Relaxed structures from a DFT study of an adlayer of SiF on Pt(111)

They can include metastable forms and reference structures, such as a clean host or a free molecule. Learned potentials proposed many of the starting structures, and made any amorphous part.

A slab (F15Pt76Si15), relaxed in rev-vdW-DF2 with the first 38 atoms held:
106
Lattice="12.1874 0 0 -6.0937 10.5546 0 0 0 25" pbc="T T F"
Pt 0 0 6
Pt 4.811 0.555 6
Pt 9.622 1.111 6
Pt 2.245 1.667 6
Pt 7.056 2.222 6
Pt -0.321 2.777 6
Pt 4.49 3.333 6
Pt 9.301 3.889 6
Pt 1.924 4.444 6
Pt 6.735 5 6
Pt -0.641 5.555 6
Pt 4.169 6.111 6
Pt -3.207 6.666 6
Pt 1.604 7.222 6
Pt 6.414 7.777 6
Pt -0.962 8.333 6
Pt 3.849 8.888 6
Pt -3.528 9.444 6
Pt 1.283 9.999 6
Pt 3.207 0.37 8.283
Pt 8.018 0.926 8.283
Pt 0.641 1.481 8.283
Pt 5.452 2.037 8.283
Pt 10.263 2.592 8.283
Pt 2.886 3.148 8.283
Pt 7.697 3.703 8.283
Pt 0.321 4.259 8.283
Pt 5.132 4.814 8.283
Pt -2.245 5.37 8.283
Pt 2.566 5.925 8.283
Pt 7.377 6.481 8.283
Pt 0 7.036 8.283
Pt 4.811 7.592 8.283
Pt -2.566 8.147 8.283
Pt 2.245 8.703 8.283
Pt -5.132 9.258 8.283
Pt -0.321 9.814 8.283
Pt 4.49 10.369 8.283
Pt 1.61 0.193 10.492
Pt 11.17 1.254 10.525
Pt 3.95 1.82 10.532
Pt 1.323 2.951 10.542
Pt 6.093 3.497 10.49
Pt 3.17 7.452 10.536
Pt -1.951 9.561 10.486
Pt 8.632 2.395 10.59
Pt -1.252 4.06 10.608
Pt 3.553 4.657 10.56
Pt 0.984 5.754 10.575
Pt -1.552 6.842 10.567
Pt 2.813 10.202 10.558
Pt 8.345 5.15 10.668
Pt 5.812 6.326 10.651
Pt -4.164 7.921 10.732
Pt 5.485 9.072 10.673
Pt 6.402 0.679 10.842
Pt 0.627 8.515 10.778
Pt 2.562 1.472 12.772
Pt -0.014 2.187 12.828
Pt 7.372 3.615 12.766
Pt 4.05 6.274 12.835
Pt -2.909 6.62 12.844
Pt 3.688 9.075 12.842
Pt 4.614 3.405 12.88
Pt -4.905 9.669 12.866
Pt -1.385 9.984 12.912
Pt 1.981 4.309 12.975
Pt -0.262 6.03 13.003
Pt 9.529 1.304 13.061
Pt -2.167 3.966 13.235
Pt 0.853 8.638 13.533
Pt 6.808 1.169 13.631
Pt 6.672 7.155 13.597
Si 11.465 0.065 13.682
Si 1.933 6.558 13.883
Si 5.897 4.94 14.119
Si -0.019 4.025 14.235
Si 2.282 10.223 14.38
Si 4.683 7.817 14.483
Pt -3.115 8.614 14.694
Si 2.196 0.277 14.787
Pt 4.394 1.335 14.803
Si 3.148 3.293 14.759
Si -1.413 6.911 14.899
Pt 8.152 5.114 14.963
Si 9.465 2.575 15.101
F 5.341 10.316 15.284
F 2.044 6.366 15.485
F 5.152 4.931 15.595
F 0.193 4.053 15.808
Si 7.66 7.189 15.815
Si 0.074 8.543 15.785
Si 6.369 1.748 15.939
F 2.718 10.212 15.924
F 1.362 0.907 16.002
F 4.319 7.806 16.023
F 10.669 2.174 16.093
F 2.792 3.846 16.203
F -1.611 5.885 16.161
Si -1.757 9.932 16.168
Si 7.787 3.495 16.519
F 1.008 8.237 17.047
F 6.869 7.548 17.147
F 6.67 0.728 17.169
F -2.25 10.058 17.689
F 8.05 3.624 18.092

A slab (F15Pt76Si15), relaxed in rev-vdW-DF2 with the first 38 atoms held:
106
Lattice="12.1874 0 0 -6.0937 10.5546 0 0 0 25" pbc="T T F"
Pt 0 0 6
Pt 4.811 0.555 6
Pt 9.622 1.111 6
Pt 2.245 1.667 6
Pt 7.056 2.222 6
Pt -0.321 2.777 6
Pt 4.49 3.333 6
Pt 9.301 3.889 6
Pt 1.924 4.444 6
Pt 6.735 5 6
Pt -0.641 5.555 6
Pt 4.169 6.111 6
Pt -3.207 6.666 6
Pt 1.604 7.222 6
Pt 6.414 7.777 6
Pt -0.962 8.333 6
Pt 3.849 8.888 6
Pt -3.528 9.444 6
Pt 1.283 9.999 6
Pt 3.207 0.37 8.283
Pt 8.018 0.926 8.283
Pt 0.641 1.481 8.283
Pt 5.452 2.037 8.283
Pt 10.263 2.592 8.283
Pt 2.886 3.148 8.283
Pt 7.697 3.703 8.283
Pt 0.321 4.259 8.283
Pt 5.132 4.814 8.283
Pt -2.245 5.37 8.283
Pt 2.566 5.925 8.283
Pt 7.377 6.481 8.283
Pt 0 7.036 8.283
Pt 4.811 7.592 8.283
Pt -2.566 8.147 8.283
Pt 2.245 8.703 8.283
Pt -5.132 9.258 8.283
Pt -0.321 9.814 8.283
Pt 4.49 10.369 8.283
Pt 11.166 1.327 10.532
Pt 1.265 2.9 10.487
Pt 8.355 5.223 10.531
Pt 0.69 8.5 10.529
Pt 2.956 10.216 10.533
Pt 1.598 0.187 10.579
Pt 6.466 0.767 10.575
Pt 3.832 1.851 10.609
Pt 8.643 2.435 10.643
Pt 6.049 3.588 10.572
Pt -1.324 4.082 10.594
Pt 0.951 5.725 10.552
Pt -1.639 6.915 10.591
Pt 3.258 7.416 10.573
Pt 5.425 9.068 10.604
Pt 3.511 4.652 10.67
Pt -4.163 7.99 10.67
Pt -1.927 9.644 10.66
Pt 5.753 6.306 10.76
Si -0.341 2.554 12.509
Pt 1.674 9.773 12.72
Pt 11.871 0.129 12.783
Pt 1.556 4.002 12.816
Pt -0.754 5.615 12.796
Pt 2.094 6.703 12.837
Pt 5.043 0.53 12.902
Pt 7.021 2.565 12.893
Pt 6.409 8.047 12.95
Pt 4.235 3.217 13.011
Pt 7.357 5.45 12.974
Pt -0.531 8.368 12.978
Pt 9.646 3.472 13.098
Pt -3.68 10.388 13.134
Pt -3.036 7.685 13.262
Pt 4.665 5.98 13.681
Pt 9.461 0.844 14.066
Si -2.757 5.566 14.108
Pt 3.851 8.667 14.171
Si 7.008 0.74 14.311
Si 6.047 4.105 14.333
Si 3.469 1.483 14.448
Si 1.475 8.18 14.511
Pt 1.071 1.846 14.585
Si 2.993 4.628 14.61
Si -4.597 8.829 14.806
Pt 0.77 5.376 15.006
Si -1.506 8.249 15.07
Si 9.591 2.731 15.303
F -2.72 5.492 15.731
Si 4.496 7.094 15.708
Si 4.361 10.252 15.822
F 6.697 0.521 15.868
F 6.1 3.936 15.915
Si 0.587 0.09 16.026
F 4.012 1.516 15.952
F -1.926 9.521 15.963
F 3.382 4.098 16.096
F -4.055 7.948 16.082
Si 0.597 3.433 16.182
Si 0.193 7.168 16.301
F 8.47 3.028 16.386
F -1.304 3.13 16.378
F 5.788 7.154 16.632
F 3.363 6.739 16.786
F 3.552 10.134 17.21
F 1.108 0.158 17.548
F 0.825 3.255 17.745
F 0.349 7.452 17.863

A slab (F15Pt76Si15), relaxed in rev-vdW-DF2 with the first 38 atoms held:
106
Lattice="12.1874 0 0 -6.0937 10.5546 0 0 0 25" pbc="T T F"
Pt 0 0 6
Pt 4.811 0.555 6
Pt 9.622 1.111 6
Pt 2.245 1.667 6
Pt 7.056 2.222 6
Pt -0.321 2.777 6
Pt 4.49 3.333 6
Pt 9.301 3.889 6
Pt 1.924 4.444 6
Pt 6.735 5 6
Pt -0.641 5.555 6
Pt 4.169 6.111 6
Pt -3.207 6.666 6
Pt 1.604 7.222 6
Pt 6.414 7.777 6
Pt -0.962 8.333 6
Pt 3.849 8.888 6
Pt -3.528 9.444 6
Pt 1.283 9.999 6
Pt 3.207 0.37 8.283
Pt 8.018 0.926 8.283
Pt 0.641 1.481 8.283
Pt 5.452 2.037 8.283
Pt 10.263 2.592 8.283
Pt 2.886 3.148 8.283
Pt 7.697 3.703 8.283
Pt 0.321 4.259 8.283
Pt 5.132 4.814 8.283
Pt -2.245 5.37 8.283
Pt 2.566 5.925 8.283
Pt 7.377 6.481 8.283
Pt 0 7.036 8.283
Pt 4.811 7.592 8.283
Pt -2.566 8.147 8.283
Pt 2.245 8.703 8.283
Pt -5.132 9.258 8.283
Pt -0.321 9.814 8.283
Pt 4.49 10.369 8.283
Pt 6.211 3.579 10.439
Pt 1.357 2.962 10.546
Pt 5.742 6.346 10.514
Pt -4.085 7.999 10.485
Pt 0.638 8.457 10.489
Pt 5.4 9.06 10.536
Pt 6.402 0.794 10.629
Pt 11.157 1.28 10.59
Pt 3.844 1.836 10.578
Pt -1.302 4.014 10.595
Pt 0.986 5.67 10.562
Pt -1.608 6.796 10.59
Pt -1.968 9.693 10.649
Pt 2.845 10.218 10.592
Pt 1.589 0.2 10.66
Pt 8.382 5.23 10.741
Pt 3.205 7.352 10.661
Pt 8.672 2.443 10.793
Pt 3.559 4.608 10.787
Si 1.109 9.745 12.368
Pt 5.144 2.922 12.661
Pt 6.746 7.769 12.672
Pt -0.025 2.547 12.809
Pt 6.442 5.207 12.755
Pt -0.931 8.349 12.751
Pt 5.875 10.408 12.843
Pt -0.604 5.247 12.905
Pt 1.46 7.029 12.992
Pt 3.375 9.133 12.999
Pt 7.436 1.343 13.22
Pt 2.615 2.756 13.163
Pt 8.787 3.92 13.323
Pt -3.568 9.783 13.272
Pt 4.87 0.353 13.426
Pt 3.802 5.516 13.488
Si 1.54 4.691 13.889
Pt 9.924 1.333 13.981
Pt -3.097 6.937 14.017
Si 1.337 1.046 14.14
Si 5.346 8.689 14.293
Si -1.408 3.5 14.389
Si -0.829 6.887 14.545
Si 3.068 7.442 14.584
Si 4.285 2.211 14.815
Pt 6.403 3.552 14.969
Si 6.47 0.263 15.122
Pt 6.447 6.76 15.219
Si 8.243 5.131 15.312
Si -3.33 8.84 15.393
F 1.407 4.664 15.493
Si 4.829 5.176 15.618
F 0.789 9.324 15.56
F 1.099 1.094 15.726
F -1.04 3.833 15.9
F -0.331 6.866 16.05
Si 9.392 1.132 16.238
F 2.801 7.468 16.152
F 3.724 1.887 16.285
F -2.042 9.27 16.282
Si 7.146 1.995 16.573
F 3.27 10.122 16.616
F 8.942 4.954 16.746
F 3.962 4.937 16.931
Si 7.131 8.146 16.939
F 10.463 1.724 17.261
F 6.131 9.277 17.464
F 6.674 2.024 18.106
F 7.823 7.528 18.237
